Relaxed structures from a DFT study of gaseous Co(CO)(NO)(CNMe); name: carbonyl(methyl isocyanide)(nitrosyl)cobalt

They can include metastable forms and fragments. An ion may have rearranged or come apart. Learned potentials proposed many of the starting structures.

The neutral form of Co(CO)(NO)(CNMe) (3 C, 1 Co, 3 H, 2 N and 2 O atoms, singlet), relaxed in ωB97X-D3(BJ):
11
pbc="F F F"
Co -1.551 0.21 0.947
C -2.925 -0.033 -0.218
O -3.806 -0.086 -0.938
N -1.635 1.387 2.189
O -1.742 2.239 2.996
C 0.093 -0.264 0.088
N 1.113 -0.475 -0.422
C 2.372 -0.703 -1.043
H 2.851 0.256 -1.243
H 3.003 -1.291 -0.376
H 2.226 -1.241 -1.979

The cation of Co(CO)(NO)(CNMe) (3 C, 1 Co, 3 H, 2 N and 2 O atoms, charge +1, doublet), relaxed in ωB97X-D3(BJ):
11
pbc="F F F"
Co -1.4 0.577 0.994
C -0.608 0.405 2.762
O -0.158 0.306 3.783
N -3.059 1.165 0.76
O -4.122 1.554 0.802
C 0.055 -0.033 -0.216
N 0.884 -0.383 -0.93
C 1.915 -0.819 -1.826
H 2.43 0.059 -2.213
H 2.61 -1.453 -1.277
H 1.454 -1.377 -2.64

The anion of Co(CO)(NO)(CNMe) (3 C, 1 Co, 3 H, 2 N and 2 O atoms, charge -1, doublet), relaxed in ωB97X-D3(BJ):
11
pbc="F F F"
Co 0.929 -0.187 1.332
C 2.343 -0.819 0.489
O 3.264 -1.232 -0.079
N 0.567 -0.367 3.003
O 0.391 -0.556 4.176
C 0.028 0.605 -0.016
N -0.582 1.121 -0.937
C -1.543 0.478 -1.814
H -1.679 -0.581 -1.562
H -2.51 0.985 -1.741
H -1.206 0.554 -2.852

The neutral form of Co(NO)(CNMe) (2 C, 1 Co, 3 H, 2 N and 1 O atoms, singlet), relaxed in ωB97X-D3(BJ):
9
pbc="F F F"
Co -2.129 -0.531 0.531
N -3.164 -0.105 1.853
O -3.832 0.217 2.784
C -0.433 -0.303 -0.195
N 0.645 -0.116 -0.589
C 1.974 0.158 -1.015
H 2.042 1.192 -1.353
H 2.237 -0.511 -1.835
H 2.66 0 -0.182

The cation of Co(NO)(CNMe) (2 C, 1 Co, 3 H, 2 N and 1 O atoms, charge +1, doublet), relaxed in ωB97X-D3(BJ):
9
pbc="F F F"
Co -2.035 0.278 0.909
N -3.321 -0.279 1.95
O -4.171 -0.617 2.62
C -0.273 0.199 0.021
N 0.751 0.15 -0.495
C 2.032 0.08 -1.136
H 1.881 0.129 -2.213
H 2.504 -0.862 -0.858
H 2.633 0.922 -0.797

The anion of Co(NO)(CNMe) (2 C, 1 Co, 3 H, 2 N and 1 O atoms, charge -1, doublet), relaxed in ωB97X-D3(BJ):
9
pbc="F F F"
Co -1.789 -0.329 0.474
N -3.234 -0.709 1.47
O -4.206 -0.927 2.162
C -0.363 0.002 -0.516
N 0.625 0.227 -1.217
C 1.971 0.399 -0.688
H 2.366 1.376 -0.986
H 2.636 -0.365 -1.106
H 1.995 0.327 0.407

The neutral form of Co(CO)(CNMe) (3 C, 1 Co, 3 H, 1 N and 1 O atoms, doublet), relaxed in ωB97X-D3(BJ):
9
pbc="F F F"
Co 1.598 -0.582 -1.279
C 2.923 -1.065 -2.321
O 3.789 -1.38 -3.001
C 0.19 -0.068 -0.16
N -0.683 0.25 0.537
C -1.75 0.637 1.393
H -2.701 0.42 0.906
H -1.681 1.706 1.597
H -1.684 0.082 2.329

The cation of Co(CO)(CNMe) (3 C, 1 Co, 3 H, 1 N and 1 O atoms, charge +1, triplet), relaxed in ωB97X-D3(BJ):
9
pbc="F F F"
Co 0.22 2.131 -0.185
C 0.416 4.023 -0.351
O 0.53 5.134 -0.448
C 0.018 0.186 -0.014
N -0.099 -0.952 0.084
C -0.245 -2.373 0.206
H 0.573 -2.753 0.818
H -1.203 -2.583 0.68
H -0.209 -2.812 -0.79

The anion of Co(CO)(CNMe) (3 C, 1 Co, 3 H, 1 N and 1 O atoms, charge -1, singlet), relaxed in ωB97X-D3(BJ):
9
pbc="F F F"
Co 1.515 -1.063 -0.558
C 2.611 -2.411 -0.685
O 3.344 -3.325 -0.764
C 0.354 0.36 -0.42
N -0.425 1.306 -0.325
C -1.615 1.278 0.526
H -1.559 2.09 1.259
H -1.716 0.321 1.055
H -2.507 1.446 -0.088
